Relaxed point defects in Ba5O4 (I4/m)

Each is one defect in a periodic cell, named by the atoms that it adds and removes. Nearby atoms may have rearranged, and its site needn't be the most stable one. Unless it was free, the lattice is the bulk crystal's, which may come from another functional.

One O vacancy (Ba30O23), relaxed in r2SCAN+rVV10:
53
Lattice="0 -8.8084 -5.5416 -8.8084 0 -5.5416 8.8084 8.8084 -5.5416" pbc="T T T"
Ba -4.41 -4.404 -13.816
Ba 2.763 0.944 -13.813
Ba -1.655 -3.438 -11.1
O 0.881 -2.614 -11.094
Ba 3.473 -1.639 -11.097
O -2.641 -0.879 -11.08
O 6.181 -0.87 -11.087
Ba -0.004 0 -11.086
O 2.624 0.882 -11.079
Ba -3.418 1.689 -11.08
Ba 5.372 1.668 -11.086
O -0.88 2.643 -11.078
Ba 1.647 3.411 -11.053
Ba -1.677 5.355 -11.069
O 0.878 6.187 -11.073
Ba 1.005 -2.812 -8.451
O -3.532 -7.031 -8.324
Ba -0.989 -6.042 -8.315
O -7.045 -5.322 -8.312
O 1.745 -5.328 -8.302
Ba -4.423 -4.4 -8.35
O -1.762 -3.532 -8.319
O -5.256 -1.774 -8.302
O 3.538 -1.758 -8.315
Ba -2.728 -0.965 -8.289
Ba 6.067 -0.958 -8.334
Ba -6.052 0.951 -8.342
Ba 2.755 0.96 -8.323
O -3.522 1.769 -8.31
O 5.281 1.766 -8.308
Ba 7.823 2.75 -8.301
Ba -0.976 2.767 -8.318
O 1.773 3.53 -8.316
Ba 4.399 4.404 -8.313
O -1.781 5.282 -8.309
O 7.061 5.283 -8.314
Ba 0.967 6.059 -8.314
O 3.542 7.028 -8.31
Ba -7.82 -2.82 -8.175
Ba 1.683 3.452 -5.578
O -0.931 -6.153 -5.542
Ba 1.615 -5.565 -5.537
Ba -1.723 -3.461 -5.542
Ba -5.353 -1.645 -5.522
Ba 3.557 -1.531 -5.549
O -2.625 -0.845 -5.535
Ba -0.066 0.185 -5.541
O -6.135 0.86 -5.545
O 2.615 0.921 -5.546
Ba -3.48 1.657 -5.543
O -0.892 2.673 -5.542
Ba 8.775 8.761 -5.538
Ba -2.733 -0.969 -2.774
